Relaxed structures from a DFT study of the Ir2Si-terminated MnP-type IrSi(101) / 2.4 O atoms per nm² / Ir2Si-terminated MnP-type IrSi(101) junction

They can include metastable forms and reference structures, such as a clean host or a free molecule. Learned potentials proposed many of the starting structures, and made any amorphous part.

The stack (Ir71O2Si71), relaxed in r2SCAN under constraints:
144
Lattice="8.978 0 0 -3.537 9.0969 0 0 0 37" pbc="T T F"
Ir 0.856 2.078 6.511
Ir 5.336 2.075 6.5
Ir -0.323 5.111 6.511
Ir 4.157 5.107 6.5
Ir -1.502 8.143 6.511
Ir 2.978 8.139 6.5
Si 7.606 2.957 6.714
Si 6.427 5.989 6.714
Si 5.248 9.022 6.714
Si 3.153 1.226 7.238
Si 1.974 4.258 7.238
Si 0.795 7.29 7.238
Si 5.537 0.408 8.221
Si 4.358 3.44 8.221
Si 3.179 6.472 8.221
Si -0.095 1.709 8.745
Si -1.274 4.741 8.745
Si -2.452 7.773 8.745
Ir 6.655 2.587 8.947
Ir 5.476 5.62 8.947
Ir 4.297 8.652 8.947
Ir 2.175 2.591 8.959
Ir 0.996 5.623 8.959
Ir -0.183 8.656 8.959
Ir 0.958 0.372 10.652
Ir 5.456 0.376 10.664
Ir -0.221 3.405 10.652
Ir 4.277 3.408 10.664
Ir -1.4 6.437 10.652
Ir 3.098 6.441 10.664
Si 3.227 1.255 10.866
Si 2.048 4.287 10.866
Si 0.869 7.319 10.866
Si 6.574 2.556 11.39
Si 5.395 5.588 11.39
Si 4.216 8.62 11.39
Si -0.033 1.733 12.318
Si -1.204 4.759 12.377
Si -2.368 7.816 12.372
Si 3.318 3.05 12.916
Si 2.189 6.091 12.903
Si 0.971 9.063 12.897
Ir 2.339 0.872 13.087
Ir 6.739 0.87 13.066
Ir 5.611 3.919 13.117
Ir 1.111 3.996 13.1
Ir -0.109 6.9 13.119
Ir 4.447 6.97 13.109
Ir -0.13 1.68 14.622
Ir 4.406 1.701 14.828
Ir -1.192 4.57 14.815
Ir 2.036 7.715 14.777
Ir -2.5 8.027 14.8
Ir 3.248 4.784 14.852
Si 6.693 2.491 15.026
Si 5.636 5.724 15.001
Si 4.201 8.725 15.07
Si -0.203 6.896 15.53
Si 2.297 0.909 15.593
Si 1.125 3.919 15.587
O 1.308 2.256 16.014
Si 4.634 0.019 16.532
Si 4.082 3.288 16.56
Si 2.256 6.117 16.577
Si 5.609 7.594 17
Si 6.78 4.315 17.052
Ir 5.924 2.025 17.222
Ir 4.596 5.485 17.243
Ir 0.088 5.247 17.272
Ir 3.286 8.232 17.285
Ir -1.096 8.321 17.276
O 1.72 2.394 18.441
Ir 4.499 0.162 18.976
Ir 3.659 3.145 18.999
Ir -1.219 3.174 18.994
Ir 2.232 5.908 19.004
Ir -2.248 6.109 18.97
Ir 5.444 8.911 19.016
Si 2.159 0.867 19.09
Si 1.057 3.837 19.109
Si 0.065 6.992 19.172
Si 5.731 2.189 19.69
Si 4.592 5.254 19.692
Si 3.216 8.248 19.756
Si 8.059 1.371 20.602
Si 6.988 4.494 20.734
Si 5.74 7.414 20.733
Si 2.58 2.714 21.249
Si 1.239 5.659 21.222
Si 0.077 8.817 21.196
Ir 1.392 0.614 21.387
Ir 5.854 0.61 21.447
Ir 0.309 3.427 21.397
Ir 3.559 6.526 21.432
Ir -0.931 6.689 21.43
Ir 4.809 3.594 21.505
Ir 8.021 1.335 23.123
Ir 3.529 1.364 23.141
Ir 2.347 4.391 23.14
Ir 6.905 4.436 23.144
Ir 1.179 7.423 23.122
Ir 5.672 7.439 23.139
Si 4.632 5.276 23.345
Si 3.434 8.299 23.306
Si 5.827 2.261 23.351
Si 1.347 0.522 23.856
Si 0.173 3.529 23.854
Si -0.996 6.588 23.866
Si 2.563 2.729 24.843
Si 1.384 5.761 24.843
Si 0.205 8.794 24.843
Si 7.088 0.998 25.368
Si 5.91 4.03 25.368
Si 4.731 7.062 25.368
Ir 0.38 1.88 25.581
Ir 4.86 1.877 25.57
Ir -0.799 4.912 25.581
Ir 3.681 4.909 25.57
Ir -1.978 7.945 25.581
Ir 2.502 7.941 25.57
Ir 2.482 2.697 27.286
Ir 6.962 2.694 27.275
Ir 1.303 5.73 27.286
Ir 5.783 5.726 27.275
Ir 0.124 8.762 27.286
Ir 4.604 8.758 27.275
Si 1.432 0.544 27.488
Si 0.253 3.576 27.488
Si -0.926 6.609 27.488
Si 4.779 1.845 28.013
Si 3.6 4.877 28.013
Si 2.421 7.91 28.013
Si 7.163 1.027 28.995
Si 5.984 4.059 28.995
Si 4.805 7.091 28.995
Si 1.531 2.328 29.52
Si 0.352 5.36 29.52
Si -0.827 8.392 29.52
Ir 0.481 0.174 29.722
Ir 4.98 0.178 29.733
Ir -0.698 3.207 29.722
Ir 3.801 3.21 29.733
Ir -1.877 6.239 29.722
Ir 2.622 6.242 29.733

The stack (Ir71O2Si71), relaxed in r2SCAN under constraints:
144
Lattice="8.978 0 0 -3.537 9.0969 0 0 0 37" pbc="T T F"
Ir 0.856 2.078 6.511
Ir 5.336 2.075 6.5
Ir -0.323 5.111 6.511
Ir 4.157 5.107 6.5
Ir -1.502 8.143 6.511
Ir 2.978 8.139 6.5
Si 7.606 2.957 6.714
Si 6.427 5.989 6.714
Si 5.248 9.022 6.714
Si 3.153 1.226 7.238
Si 1.974 4.258 7.238
Si 0.795 7.29 7.238
Si 5.537 0.408 8.221
Si 4.358 3.44 8.221
Si 3.179 6.472 8.221
Si -0.095 1.709 8.745
Si -1.274 4.741 8.745
Si -2.452 7.773 8.745
Ir 6.655 2.587 8.947
Ir 5.476 5.62 8.947
Ir 4.297 8.652 8.947
Ir 2.175 2.591 8.959
Ir 0.996 5.623 8.959
Ir -0.183 8.656 8.959
Ir 0.958 0.372 10.652
Ir 5.456 0.376 10.664
Ir -0.221 3.405 10.652
Ir 4.277 3.408 10.664
Ir -1.4 6.437 10.652
Ir 3.098 6.441 10.664
Si 3.227 1.255 10.866
Si 2.048 4.287 10.866
Si 0.869 7.319 10.866
Si 6.574 2.556 11.39
Si 5.395 5.588 11.39
Si 4.216 8.62 11.39
Si -0.008 1.754 12.38
Si -1.215 4.761 12.371
Si -2.352 7.8 12.372
Si 3.309 3.057 12.934
Si 2.174 6.082 12.885
Si 0.979 9.076 12.929
Ir 2.269 0.888 13.116
Ir 6.789 0.925 13.102
Ir 1.061 3.948 13.088
Ir 5.596 3.912 13.095
Ir -0.074 6.896 13.089
Ir 4.46 6.95 13.102
Ir 3.201 4.817 14.709
Ir 2.114 7.754 14.704
Ir 4.389 1.664 14.809
Ir -0.132 1.878 14.817
Ir -2.338 7.64 14.8
Ir -1.43 4.678 14.883
Si 5.413 5.637 15.049
Si 4.437 8.686 14.971
Si 6.584 2.554 15.06
Si 2.197 0.844 15.546
Si 0.006 6.945 15.537
Si 1.154 3.959 15.553
O 0.241 5.325 15.994
Si 3.439 3.153 16.5
Si 1.11 9.024 16.518
Si 8.008 1.387 17.031
Si 5.579 7.421 17
Si 6.616 4.291 17.139
Ir 1.262 2.284 17.236
Ir 4.497 5.265 17.212
Ir -1.066 8.243 17.238
Ir 3.406 8.429 17.168
Ir 5.657 2.059 17.313
O 0.681 5.488 18.369
Ir 0.149 0.027 18.94
Ir 7.817 2.928 18.916
Ir -2.403 6.189 18.898
Ir 3.287 3.237 18.953
Si 0.998 3.938 19.034
Ir 1.111 8.88 18.981
Si 2.477 0.936 19.122
Si -0.131 6.844 19.051
Ir 2.448 6.239 19.188
Si 3.449 8.306 19.631
Si 5.589 2.132 19.747
Si 4.527 5.276 19.697
Si 6.859 4.403 20.587
Si 8.117 1.362 20.692
Si 5.826 7.527 20.738
Si 2.428 2.761 21.158
Si 0.071 8.676 21.186
Ir 0.188 3.654 21.338
Si 1.404 5.759 21.267
Ir 5.956 0.432 21.418
Ir 1.454 0.628 21.393
Ir 4.69 3.63 21.394
Ir -0.904 6.437 21.356
Ir 3.661 6.697 21.552
Ir 3.543 1.372 23.093
Ir 8.049 1.378 23.111
Ir 2.361 4.384 23.102
Ir 6.843 4.363 23.101
Ir 1.161 7.431 23.113
Ir 5.758 7.492 23.145
Si 5.8 2.233 23.279
Si 4.659 5.3 23.323
Si 3.462 8.323 23.35
Si 1.376 0.533 23.838
Si 0.174 3.557 23.823
Si -1 6.565 23.827
Si 2.574 2.735 24.82
Si 1.395 5.767 24.82
Si 0.216 8.799 24.82
Si 7.099 1.004 25.344
Si 5.92 4.036 25.344
Si 4.741 7.068 25.344
Ir 4.87 1.882 25.547
Ir 3.691 4.915 25.547
Ir 2.512 7.947 25.547
Ir 0.391 1.886 25.558
Ir -0.788 4.918 25.558
Ir -1.967 7.951 25.558
Ir 2.493 2.703 27.263
Ir 6.972 2.7 27.251
Ir 1.314 5.736 27.263
Ir 5.793 5.732 27.251
Ir 0.135 8.768 27.263
Ir 4.614 8.764 27.251
Si 1.443 0.55 27.465
Si 0.264 3.582 27.465
Si -0.915 6.614 27.465
Si 4.789 1.851 27.989
Si 3.61 4.883 27.989
Si 2.431 7.915 27.989
Si 7.173 1.032 28.972
Si 5.994 4.065 28.972
Si 4.815 7.097 28.972
Si 1.542 2.334 29.497
Si 0.363 5.366 29.497
Si -0.816 8.398 29.497
Ir 0.492 0.18 29.699
Ir 4.99 0.184 29.71
Ir -0.687 3.212 29.699
Ir 3.811 3.216 29.71
Ir -1.866 6.245 29.699
Ir 2.632 6.248 29.71

The stack (Ir71O2Si71), relaxed in r2SCAN under constraints:
144
Lattice="8.978 0 0 -3.537 9.0969 0 0 0 37" pbc="T T F"
Ir 0.856 2.078 6.511
Ir 5.336 2.075 6.5
Ir -0.323 5.111 6.511
Ir 4.157 5.107 6.5
Ir -1.502 8.143 6.511
Ir 2.978 8.139 6.5
Si 7.606 2.957 6.714
Si 6.427 5.989 6.714
Si 5.248 9.022 6.714
Si 3.153 1.226 7.238
Si 1.974 4.258 7.238
Si 0.795 7.29 7.238
Si 5.537 0.408 8.221
Si 4.358 3.44 8.221
Si 3.179 6.472 8.221
Si -0.095 1.709 8.745
Si -1.274 4.741 8.745
Si -2.452 7.773 8.745
Ir 6.655 2.587 8.947
Ir 5.476 5.62 8.947
Ir 4.297 8.652 8.947
Ir 2.175 2.591 8.959
Ir 0.996 5.623 8.959
Ir -0.183 8.656 8.959
Ir 0.958 0.372 10.652
Ir 5.456 0.376 10.664
Ir -0.221 3.405 10.652
Ir 4.277 3.408 10.664
Ir -1.4 6.437 10.652
Ir 3.098 6.441 10.664
Si 3.227 1.255 10.866
Si 2.048 4.287 10.866
Si 0.869 7.319 10.866
Si 6.574 2.556 11.39
Si 5.395 5.588 11.39
Si 4.216 8.62 11.39
Si -0.014 1.732 12.358
Si -1.182 4.765 12.381
Si -2.373 7.82 12.368
Si 2.123 6.07 12.862
Si 0.93 9.068 12.858
Si 3.362 3.066 12.976
Ir 6.804 0.843 13.084
Ir 2.285 0.946 13.116
Ir 1.114 3.889 13.133
Ir 5.614 3.907 13.109
Ir -0.119 6.91 13.115
Ir 4.414 7.026 13.079
Ir 4.549 1.529 14.745
Ir 3.224 4.981 14.739
Ir -0.041 1.689 14.826
Ir -1.274 4.678 14.821
Ir 1.977 7.74 14.779
Ir -2.5 7.875 14.804
Si 6.701 2.538 15.006
Si 5.544 5.683 14.979
Si 4.23 8.664 15.004
Si 2.188 1.077 15.629
Si 1.152 3.682 15.633
Si -0.25 6.908 15.565
Si 3.955 3.28 16.253
Si 2.096 6.092 16.526
Si 0.98 9.054 16.531
O 2.335 2.657 16.551
Si 8.155 1.323 17.042
Si 5.572 7.537 17.004
Ir 6.511 4.266 17.097
Ir 0.017 5.078 17.203
Ir 3.282 8.272 17.248
Ir -1.187 8.416 17.231
Ir 5.769 1.869 17.265
Ir 4.314 5.53 17.263
Ir 0.008 0.004 18.925
Ir 7.857 2.836 18.915
Ir 6.496 6.274 18.918
Ir 2.029 6.043 18.968
Ir 0.934 9.05 18.985
Si 2.238 0.887 19.132
Si 1.053 3.859 19.129
O 2.277 2.619 19.162
Si -0.185 6.923 19.175
Si 5.536 2.103 19.682
Si 4.316 5.214 19.668
Si 3.217 8.233 19.679
Si 6.851 4.428 20.537
Si 7.953 1.304 20.71
Si 5.558 7.446 20.735
Si 2.438 2.679 21.152
Si 1.077 5.658 21.203
Si -0.018 8.735 21.192
Ir 4.634 3.554 21.29
Ir 5.799 0.45 21.449
Ir 1.316 0.543 21.4
Ir 0.178 3.437 21.377
Ir -1.141 6.635 21.409
Ir 3.379 6.599 21.422
Ir 3.424 1.342 23.101
Ir 7.915 1.3 23.124
Ir 2.234 4.354 23.096
Ir 6.721 4.361 23.065
Ir 1.016 7.375 23.113
Ir 5.514 7.418 23.13
Si 5.697 2.213 23.299
Si 4.502 5.244 23.293
Si 3.288 8.263 23.33
Si 1.239 0.487 23.844
Si 0.04 3.502 23.823
Si -1.153 6.534 23.839
Si 2.425 2.689 24.813
Si 1.246 5.721 24.813
Si 0.067 8.754 24.813
Si 6.95 0.958 25.338
Si 5.771 3.99 25.338
Si 4.592 7.022 25.338
Ir 4.722 1.836 25.54
Ir 3.543 4.869 25.54
Ir 2.364 7.901 25.54
Ir 0.242 1.84 25.552
Ir -0.937 4.872 25.552
Ir -2.116 7.905 25.552
Ir 6.824 2.654 27.245
Ir 5.645 5.686 27.245
Ir 4.466 8.718 27.245
Ir 2.344 2.657 27.256
Ir 1.165 5.69 27.256
Ir -0.014 8.722 27.256
Si 1.294 0.504 27.458
Si 0.115 3.536 27.458
Si -1.064 6.569 27.458
Si 4.64 1.805 27.983
Si 3.462 4.837 27.983
Si 2.283 7.87 27.983
Si 7.025 0.987 28.965
Si 5.846 4.019 28.965
Si 4.667 7.051 28.965
Si 1.393 2.288 29.49
Si 0.214 5.32 29.49
Si -0.965 8.352 29.49
Ir 0.343 0.134 29.692
Ir 4.842 0.138 29.704
Ir -0.836 3.166 29.692
Ir 3.663 3.17 29.704
Ir -2.015 6.199 29.692
Ir 2.484 6.202 29.704

The stack (Ir71O2Si71), relaxed in r2SCAN under constraints:
144
Lattice="8.978 0 0 -3.537 9.0969 0 0 0 37" pbc="T T F"
Ir 0.856 2.078 6.511
Ir 5.336 2.075 6.5
Ir -0.323 5.111 6.511
Ir 4.157 5.107 6.5
Ir -1.502 8.143 6.511
Ir 2.978 8.139 6.5
Si 7.606 2.957 6.714
Si 6.427 5.989 6.714
Si 5.248 9.022 6.714
Si 3.153 1.226 7.238
Si 1.974 4.258 7.238
Si 0.795 7.29 7.238
Si 5.537 0.408 8.221
Si 4.358 3.44 8.221
Si 3.179 6.472 8.221
Si -0.095 1.709 8.745
Si -1.274 4.741 8.745
Si -2.452 7.773 8.745
Ir 6.655 2.587 8.947
Ir 5.476 5.62 8.947
Ir 4.297 8.652 8.947
Ir 2.175 2.591 8.959
Ir 0.996 5.623 8.959
Ir -0.183 8.656 8.959
Ir 0.958 0.372 10.652
Ir 5.456 0.376 10.664
Ir -0.221 3.405 10.652
Ir 4.277 3.408 10.664
Ir -1.4 6.437 10.652
Ir 3.098 6.441 10.664
Si 3.227 1.255 10.866
Si 2.048 4.287 10.866
Si 0.869 7.319 10.866
Si 6.574 2.556 11.39
Si 5.395 5.588 11.39
Si 4.216 8.62 11.39
Si -1.196 4.772 12.349
Si -0.006 1.741 12.359
Si -2.387 7.8 12.365
Si 4.528 0.015 12.907
Si 3.312 3.027 12.912
Si 2.129 6.067 12.904
Ir 2.321 0.859 13.104
Ir 6.77 0.887 13.105
Ir 1.082 3.913 13.111
Ir 5.588 3.902 13.099
Ir -0.087 6.991 13.083
Ir 4.406 6.959 13.098
Ir -0.055 1.636 14.774
Ir 3.186 4.726 14.783
Ir -1.291 4.826 14.756
Ir 2.025 7.748 14.808
Ir -2.465 7.771 14.807
Ir 4.385 1.722 14.898
Si 6.739 2.619 14.943
Si 5.434 5.619 14.996
Si 4.277 8.636 15.02
Si 2.211 0.816 15.547
Si -0.172 6.954 15.519
Si 0.969 3.861 15.606
Si 2.234 6.072 16.535
Si 4.576 0.001 16.56
Si 3.338 3.115 16.566
Si 7.986 1.313 17.029
Si 6.779 4.476 16.955
Ir 5.853 2.333 17.115
Si 5.552 7.395 17.053
Ir 4.47 5.195 17.241
Ir 0.02 5.378 17.226
Ir 3.332 8.314 17.246
Ir 1.263 2.098 17.253
Ir -1.155 8.258 17.291
Ir 6.607 5.973 18.945
Ir 2.183 6.116 18.986
Ir 0.978 8.887 19.016
Ir -3.519 9.083 18.99
O 6.118 2.7 19.086
Ir 3.052 3.246 19.083
Si 2.292 0.949 19.194
Si -0.112 6.743 19.243
Si 4.369 5.281 19.687
Si 3.281 8.227 19.666
Si 4.869 1.955 19.899
Si 6.595 4.008 20.21
O -1.04 2.965 20.333
Si 7.981 1.272 20.709
Si 5.74 7.398 20.719
Si 1.286 5.662 21.215
Si 2.348 2.762 21.315
Si -0.063 8.616 21.262
Ir -1.004 6.398 21.445
Ir 5.847 0.363 21.465
Ir 1.335 0.629 21.453
Ir 4.57 3.708 21.48
Ir 3.495 6.632 21.493
Ir 0.236 3.628 21.699
Ir 8 1.231 23.175
Ir 3.492 1.324 23.152
Ir 2.323 4.426 23.243
Ir 6.695 4.404 23.189
Ir 1.082 7.371 23.168
Ir 5.649 7.437 23.162
Si 5.782 2.215 23.322
Si 4.554 5.306 23.408
Si 3.355 8.246 23.395
Si 1.311 0.503 23.905
Si -1.08 6.539 23.896
Si 0.121 3.541 23.979
Si 2.506 2.712 24.893
Si 1.327 5.744 24.893
Si 0.148 8.777 24.893
Si 7.032 0.981 25.418
Si 5.853 4.013 25.418
Si 4.674 7.045 25.418
Ir 0.323 1.863 25.632
Ir 4.803 1.859 25.62
Ir -0.856 4.895 25.632
Ir 3.624 4.892 25.62
Ir -2.035 7.928 25.632
Ir 2.445 7.924 25.62
Ir 2.425 2.68 27.336
Ir 6.905 2.677 27.325
Ir 1.246 5.713 27.336
Ir 5.726 5.709 27.325
Ir 0.067 8.745 27.336
Ir 4.547 8.741 27.325
Si 1.376 0.527 27.539
Si 0.197 3.559 27.539
Si -0.982 6.591 27.539
Si 4.722 1.828 28.063
Si 3.543 4.86 28.063
Si 2.364 7.893 28.063
Si 7.106 1.01 29.046
Si 5.927 4.042 29.046
Si 4.748 7.074 29.046
Si 1.474 2.311 29.57
Si 0.295 5.343 29.57
Si -0.884 8.375 29.57
Ir 0.425 0.157 29.773
Ir 4.923 0.161 29.784
Ir -0.754 3.189 29.773
Ir 3.744 3.193 29.784
Ir -1.933 6.222 29.773
Ir 2.565 6.225 29.784

The stack (Ir71O2Si71), relaxed in r2SCAN under constraints:
144
Lattice="8.978 0 0 -3.537 9.0969 0 0 0 37" pbc="T T F"
Ir 0.856 2.078 6.511
Ir 5.336 2.075 6.5
Ir -0.323 5.111 6.511
Ir 4.157 5.107 6.5
Ir -1.502 8.143 6.511
Ir 2.978 8.139 6.5
Si 7.606 2.957 6.714
Si 6.427 5.989 6.714
Si 5.248 9.022 6.714
Si 3.153 1.226 7.238
Si 1.974 4.258 7.238
Si 0.795 7.29 7.238
Si 5.537 0.408 8.221
Si 4.358 3.44 8.221
Si 3.179 6.472 8.221
Si -0.095 1.709 8.745
Si -1.274 4.741 8.745
Si -2.452 7.773 8.745
Ir 6.655 2.587 8.947
Ir 5.476 5.62 8.947
Ir 4.297 8.652 8.947
Ir 2.175 2.591 8.959
Ir 0.996 5.623 8.959
Ir -0.183 8.656 8.959
Ir 0.958 0.372 10.652
Ir 5.456 0.376 10.664
Ir -0.221 3.405 10.652
Ir 4.277 3.408 10.664
Ir -1.4 6.437 10.652
Ir 3.098 6.441 10.664
Si 3.227 1.255 10.866
Si 2.048 4.287 10.866
Si 0.869 7.319 10.866
Si 6.574 2.556 11.39
Si 5.395 5.588 11.39
Si 4.216 8.62 11.39
Si 0 1.74 12.369
Si -1.191 4.758 12.382
Si -2.377 7.824 12.385
Si 0.97 9.051 12.85
Si 2.145 6.105 12.87
Si 3.356 3.058 12.985
Ir 6.786 0.844 13.071
Ir 2.327 0.887 13.094
Ir 1.117 3.946 13.119
Ir 5.621 3.885 13.118
Ir -0.135 6.924 13.12
Ir 4.429 7.053 13.099
Ir 4.556 1.49 14.726
Ir -0.032 1.646 14.709
Ir 3.253 5.009 14.725
Ir -1.263 4.597 14.825
Ir 1.992 7.742 14.791
Ir -2.521 7.976 14.842
Si 5.596 5.721 14.991
Si 6.744 2.451 15.077
Si 4.185 8.717 15.113
Si -0.243 6.886 15.547
Si 2.217 1.003 15.583
Si 1.107 3.767 15.576
Si 3.882 3.233 16.209
O 2.259 2.631 16.326
Si 4.554 0.001 16.582
Si 2.198 6.08 16.578
Si 6.729 4.297 17.036
Si 5.547 7.527 17.036
Ir 5.742 2.076 17.224
Ir 4.537 5.377 17.23
Ir 0.063 5.182 17.252
Ir 3.205 8.207 17.325
Ir -1.158 8.339 17.283
O 1.623 2.353 18.547
Ir 4.405 0.167 19.013
Ir 7.658 3.16 18.999
Ir 2.186 5.835 19.016
Ir -2.308 6.07 18.963
Ir 5.369 8.866 19.042
Si 2.068 0.826 19.14
Si 0.958 3.801 19.147
Ir 3.555 3.101 19.168
Si 0.013 6.963 19.167
Si 5.646 2.175 19.704
Si 4.534 5.205 19.687
Si 3.135 8.207 19.787
Si 7.977 1.341 20.619
Si 6.912 4.463 20.765
Si 5.68 7.37 20.753
Si 1.18 5.62 21.235
Si -0.008 8.783 21.228
Si 2.5 2.683 21.296
Ir 1.294 0.577 21.43
Ir 0.209 3.397 21.43
Ir 3.504 6.472 21.447
Ir -0.99 6.64 21.441
Ir 5.778 0.589 21.465
Ir 4.76 3.585 21.57
Ir 1.111 7.387 23.142
Ir 3.454 1.329 23.169
Ir 7.939 1.308 23.154
Ir 2.268 4.361 23.167
Ir 6.843 4.414 23.188
Ir 5.607 7.387 23.166
Si 3.367 8.264 23.324
Si 5.752 2.229 23.382
Si 4.556 5.241 23.383
Si 1.27 0.488 23.888
Si 0.1 3.497 23.887
Si -1.063 6.556 23.89
Si 2.493 2.697 24.873
Si 1.314 5.729 24.873
Si 0.135 8.761 24.873
Si 7.018 0.965 25.397
Si 5.839 3.998 25.397
Si 4.66 7.03 25.397
Ir 0.31 1.848 25.611
Ir 4.789 1.844 25.599
Ir -0.869 4.88 25.611
Ir 3.61 4.877 25.599
Ir -2.048 7.913 25.611
Ir 2.431 7.909 25.599
Ir 2.412 2.665 27.316
Ir 6.891 2.662 27.304
Ir 1.233 5.697 27.316
Ir 5.712 5.694 27.304
Ir 0.054 8.73 27.316
Ir 4.533 8.726 27.304
Si 1.362 0.512 27.518
Si 0.183 3.544 27.518
Si -0.996 6.576 27.518
Si 4.708 1.813 28.042
Si 3.529 4.845 28.042
Si 2.35 7.877 28.042
Si 7.092 0.994 29.025
Si 5.913 4.027 29.025
Si 4.734 7.059 29.025
Si 1.461 2.295 29.55
Si 0.282 5.328 29.55
Si -0.897 8.36 29.55
Ir 0.411 0.142 29.752
Ir 4.909 0.146 29.763
Ir -0.768 3.174 29.752
Ir 3.73 3.178 29.763
Ir -1.947 6.207 29.752
Ir 2.551 6.21 29.763

The stack (Ir71O2Si71), relaxed in r2SCAN under constraints:
144
Lattice="8.978 0 0 -3.537 9.0969 0 0 0 37" pbc="T T F"
Ir 0.856 2.078 6.511
Ir 5.336 2.075 6.5
Ir -0.323 5.111 6.511
Ir 4.157 5.107 6.5
Ir -1.502 8.143 6.511
Ir 2.978 8.139 6.5
Si 7.606 2.957 6.714
Si 6.427 5.989 6.714
Si 5.248 9.022 6.714
Si 3.153 1.226 7.238
Si 1.974 4.258 7.238
Si 0.795 7.29 7.238
Si 5.537 0.408 8.221
Si 4.358 3.44 8.221
Si 3.179 6.472 8.221
Si -0.095 1.709 8.745
Si -1.274 4.741 8.745
Si -2.452 7.773 8.745
Ir 6.655 2.587 8.947
Ir 5.476 5.62 8.947
Ir 4.297 8.652 8.947
Ir 2.175 2.591 8.959
Ir 0.996 5.623 8.959
Ir -0.183 8.656 8.959
Ir 0.958 0.372 10.652
Ir 5.456 0.376 10.664
Ir -0.221 3.405 10.652
Ir 4.277 3.408 10.664
Ir -1.4 6.437 10.652
Ir 3.098 6.441 10.664
Si 3.227 1.255 10.866
Si 2.048 4.287 10.866
Si 0.869 7.319 10.866
Si 6.574 2.556 11.39
Si 5.395 5.588 11.39
Si 4.216 8.62 11.39
Si -0.028 1.729 12.373
Si -1.19 4.788 12.377
Si -2.361 7.797 12.375
Si 4.52 0.021 12.939
Si 3.332 3.044 12.88
Si 2.135 6.055 12.881
Ir 2.28 0.898 13.097
Ir 6.777 0.898 13.121
Ir 1.044 3.87 13.075
Ir 5.619 3.924 13.096
Ir -0.052 6.977 13.109
Ir 4.433 6.956 13.094
Ir 3.127 4.7 14.693
Ir -0.1 1.644 14.822
Ir 4.383 1.812 14.816
Ir -1.3 4.889 14.833
Ir -2.386 7.709 14.833
Ir 2.109 7.696 14.799
Si 6.708 2.665 15.028
Si 5.387 5.602 14.967
Si 4.357 8.598 15.035
Si 2.207 0.915 15.51
Si 0.974 3.822 15.498
Si -0.09 6.944 15.644
Si 4.753 0.078 16.476
Si 3.354 3.08 16.576
Si 2.24 6.11 16.559
Si 7.875 1.322 17.097
Si 6.93 4.484 17.116
Ir 4.332 5.184 17.094
Si 5.819 7.459 17.123
Ir 5.701 2.451 17.247
Ir -1.018 8.516 17.221
Ir 1.217 2.215 17.3
Ir 0.229 5.125 17.264
Ir 3.482 8.117 17.25
O 6.264 5.932 17.716
Ir 4.682 0.078 18.938
Ir 3.35 2.908 19.033
Ir -1.153 3.103 19.011
Ir 2.145 6.208 19.039
Ir -3.47 9.043 18.981
Si 2.34 0.758 19.227
Si 1.158 3.988 19.227
Si 5.689 2.205 19.685
Si 3.333 8.284 19.681
O 5.628 5.654 19.937
Si 4.005 5.052 20.056
Si 8.13 1.399 20.716
Si 6.78 4.518 20.687
Si 5.67 7.282 20.68
Si 1.143 5.834 21.187
Si 0.166 8.665 21.15
Si 2.291 2.563 21.272
Ir 1.43 0.309 21.422
Ir 0.173 3.688 21.438
Ir 5.895 0.543 21.472
Ir 4.634 3.276 21.538
Ir 3.331 6.795 21.537
Ir -1.059 6.638 21.555
Ir 8.022 1.361 23.143
Ir 6.77 4.338 23.144
Ir 2.266 4.4 23.146
Ir 3.458 1.231 23.164
Ir 1.101 7.441 23.192
Ir 5.56 7.398 23.169
Si 4.532 5.227 23.279
Si 5.742 2.18 23.393
Si 3.38 8.33 23.413
Si 1.286 0.461 23.878
Si 0.1 3.527 23.881
Si -1.091 6.545 23.894
Si 2.493 2.697 24.873
Si 1.314 5.729 24.873
Si 0.135 8.761 24.873
Si 7.018 0.965 25.398
Si 5.839 3.998 25.398
Si 4.66 7.03 25.398
Ir 0.309 1.848 25.611
Ir 4.789 1.844 25.6
Ir -0.869 4.88 25.611
Ir 3.61 4.876 25.6
Ir -2.048 7.912 25.611
Ir 2.431 7.909 25.6
Ir 2.411 2.665 27.316
Ir 6.891 2.661 27.304
Ir 1.232 5.697 27.316
Ir 5.712 5.694 27.304
Ir 0.053 8.73 27.316
Ir 4.533 8.726 27.304
Si 1.362 0.512 27.518
Si 0.183 3.544 27.518
Si -0.996 6.576 27.518
Si 4.708 1.813 28.043
Si 3.529 4.845 28.043
Si 2.35 7.877 28.043
Si 7.092 0.994 29.025
Si 5.913 4.027 29.025
Si 4.734 7.059 29.025
Si 1.46 2.295 29.55
Si 0.281 5.328 29.55
Si -0.898 8.36 29.55
Ir 0.411 0.142 29.752
Ir 4.909 0.145 29.763
Ir -0.768 3.174 29.752
Ir 3.73 3.178 29.763
Ir -1.947 6.206 29.752
Ir 2.551 6.21 29.763
